Relaxed structures from a DFT study of the reaction Ta-O + H2O → Ta-OH + H-O of one molecule with one Ta-O bond in amorphous Ta2O5

They can include metastable forms, forms that only their symmetry keeps from distorting, and reference structures, such as a clean host or a free molecule. Many lattices were held, and may come from another functional. Learned potentials proposed many of the starting structures, and made any amorphous part.

A cell of the film with the gas or its products, at a minimum along the reaction's path (2 H, 76 O and 30 Ta atoms), relaxed in r2SCAN+rVV10:
108
Lattice="10.9757 0.3254 0.1783 0.3258 10.6961 0.3065 0.1779 0.3026 11.4036" pbc="T T T"
Ta 8.588 6.388 0.336
O 10.567 2.417 0.41
O 1.1 4.435 0.406
O 1.582 10.556 0.416
O 7.243 2.138 0.62
Ta 4.265 5.974 0.719
O 10.325 6.845 1.135
O 3.417 4.457 1.289
O 6.599 10.214 1.308
O 2.31 6.905 1.435
O 7.466 7.58 1.397
Ta 0.395 0.705 1.596
O 9.364 0.77 1.681
O 4.74 1.611 1.708
O 7.979 5.109 1.78
Ta 5.921 8.595 1.849
O 1.668 2.033 1.852
O 3.967 9.014 1.991
Ta 1.815 3.871 2.226
O 5.04 6.505 2.458
Ta 2.417 8.304 2.807
O 1.476 9.903 2.881
O 11.031 4.769 2.976
O 3.372 3.135 3.382
O 0.697 7.381 3.44
Ta 8.685 1.008 3.539
O 6.809 1.053 3.523
Ta 5.111 2.063 3.518
O 6.144 3.626 3.489
Ta 7.869 4.609 3.541
O 8.73 2.977 3.56
O 10.764 1.361 3.679
O 2.124 5.129 3.765
O 5.906 8.652 3.761
O 9.258 9.814 4.237
O 9.197 5.957 4.253
O 3.304 7.715 4.314
Ta 11.189 6.132 4.39
Ta 4.942 6.619 4.534
O 6.785 5.928 4.674
O 1.294 2.634 4.786
O 4.997 10.935 4.944
Ta 2.733 3.782 5.213
O 4.347 2.471 5.345
Ta 0.223 1.034 5.423
O 4.126 5.215 5.393
O 7.778 8.281 5.391
O 9.102 1.008 5.466
Ta 6.06 9.369 5.615
O 1.02 5.095 5.916
O 2.055 0.495 5.955
O 10.343 7.238 6.005
O 5.245 7.713 6.049
O 8.54 4.411 6.079
Ta 8.323 6.498 6.148
Ta 9.32 9.648 6.141
O 11.157 10.098 6.259
Ta 3.797 0.914 6.452
O 7.402 10.482 6.55
O 10.593 2.509 6.922
O 2.863 3.088 7.065
O 4.921 9.925 7.196
O 6.868 6.143 7.347
O 8.111 2.179 7.505
O 8.503 8.113 7.49
Ta 0.335 6.117 7.555
O 2.305 6.572 7.563
O 5.299 1.794 7.71
Ta 9.293 3.735 7.731
O 9.413 5.832 7.811
Ta 6.927 0.911 8.04
H 8.882 7.795 8.328
O 10.985 8.247 8.345
O 3.167 0.976 8.388
O 11.176 4.487 8.448
O 4.731 4.63 8.447
O 9.117 10.287 8.37
H 8.416 9.592 8.525
Ta 3.504 2.898 8.918
O 7.682 4.143 8.93
Ta 3.473 6.062 8.869
O 5.03 7.238 8.936
O 0.766 10.623 8.979
Ta 6.516 5.527 9.088
O 6.736 9.736 9.092
O 2.506 4.447 9.486
O 3.267 9.289 9.546
O 9.789 2.849 9.621
O 0.654 6.043 9.7
Ta 5.145 9.104 9.812
Ta 10.472 9.46 9.762
O 7.212 1.324 9.905
O 1.83 2.236 9.877
Ta 2.248 10.865 9.986
Ta 0.333 3.875 10.224
O 7.59 6.576 10.224
O 4.726 2.637 10.364
O 3.106 6.681 10.644
O 9.333 8.242 10.556
O 0.962 8.584 10.746
O 5.031 10.743 10.849
O 5.487 5.384 10.918
O 9.729 5.093 10.985
O 9.79 10.871 10.974
Ta 9.026 1.895 11.137
Ta 1.132 6.811 11.404
Ta 5.789 1.463 11.454
O 5.338 8.119 11.476

A cell of the film after the reaction (2 H, 76 O and 30 Ta atoms), relaxed in r2SCAN+rVV10:
108
Lattice="10.9757 0.3254 0.1783 0.3258 10.6961 0.3065 0.1779 0.3026 11.4036" pbc="T T T"
O 10.547 2.345 0.366
O 1.108 4.394 0.381
Ta 8.645 6.375 0.351
O 1.542 10.439 0.402
O 7.272 2.054 0.619
Ta 4.263 5.998 0.72
O 10.393 6.823 1.127
O 6.606 10.2 1.334
O 3.409 4.519 1.375
O 2.313 7.03 1.361
O 7.548 7.597 1.423
O 9.376 0.646 1.61
Ta 0.404 0.666 1.551
O 4.722 1.603 1.703
O 1.654 2.018 1.786
O 7.961 5.104 1.774
Ta 5.982 8.563 1.89
O 4.043 9.033 2.055
Ta 1.777 3.859 2.187
O 5.086 6.52 2.459
Ta 2.456 8.331 2.808
O 1.548 9.942 2.923
O 11.012 4.773 2.953
Ta 8.647 0.975 3.433
O 3.303 3.056 3.399
O 6.775 1.062 3.477
Ta 5.088 2.048 3.517
O 8.691 2.953 3.47
O 6.102 3.632 3.485
Ta 7.847 4.586 3.521
O 0.735 7.392 3.453
O 10.717 1.353 3.606
O 2.111 5.103 3.747
O 6.02 8.61 3.822
O 9.196 5.951 4.219
O 9.111 9.8 4.24
O 3.338 7.679 4.303
Ta 11.199 6.132 4.362
Ta 4.963 6.588 4.539
O 6.813 5.913 4.719
O 1.189 2.682 4.792
O 4.989 10.894 4.955
Ta 2.728 3.761 5.206
Ta 0.192 1.081 5.353
O 9.054 1.077 5.368
O 4.343 2.441 5.352
O 4.128 5.16 5.351
O 7.795 8.277 5.733
Ta 6.035 9.336 5.669
O 2.026 0.504 5.851
O 1.014 5.079 5.887
O 10.315 7.206 6.014
O 8.558 4.395 6.054
Ta 8.418 6.42 6.134
O 5.231 7.661 6.069
Ta 9.28 9.786 6.16
O 11.129 10.139 6.185
Ta 3.747 0.874 6.433
O 7.347 10.55 6.558
O 10.497 2.384 6.978
O 2.843 3.031 7.058
O 4.873 9.875 7.21
O 7.009 6.301 7.443
O 7.921 2.315 7.452
Ta 0.397 6.076 7.548
O 2.407 6.361 7.514
O 5.196 1.724 7.768
Ta 9.272 3.746 7.769
O 9.449 5.824 7.795
H 9.58 0.924 7.869
O 8.932 8.566 7.908
Ta 6.891 0.923 8.025
O 9.338 10.816 8.195
O 11.303 8.213 8.252
H 8.015 8.711 8.259
O 3.057 0.861 8.35
O 11.17 4.422 8.452
O 4.804 4.566 8.452
O 0.715 10.496 8.846
Ta 3.467 2.754 8.928
Ta 3.515 5.932 8.886
O 7.735 4.202 8.971
O 5.036 7.189 8.957
O 6.806 9.67 9.023
Ta 6.533 5.566 9.116
Ta 10.258 9.34 9.423
O 2.527 4.335 9.506
O 9.749 2.767 9.579
O 3.304 9.226 9.593
O 0.687 5.988 9.663
Ta 5.19 9.076 9.803
O 7.216 1.309 9.883
O 1.786 2.114 9.862
Ta 2.127 10.707 9.938
Ta 0.346 3.831 10.237
O 7.543 6.57 10.328
O 4.693 2.576 10.381
O 9.381 8.15 10.521
O 3.1 6.627 10.636
O 0.894 8.602 10.553
O 5.141 10.702 10.803
O 9.77 10.765 10.816
O 5.445 5.359 10.925
O 9.746 5.065 10.973
Ta 9.027 1.758 11.074
Ta 1.141 6.925 11.299
Ta 5.803 1.441 11.471
O 5.374 8.117 11.496
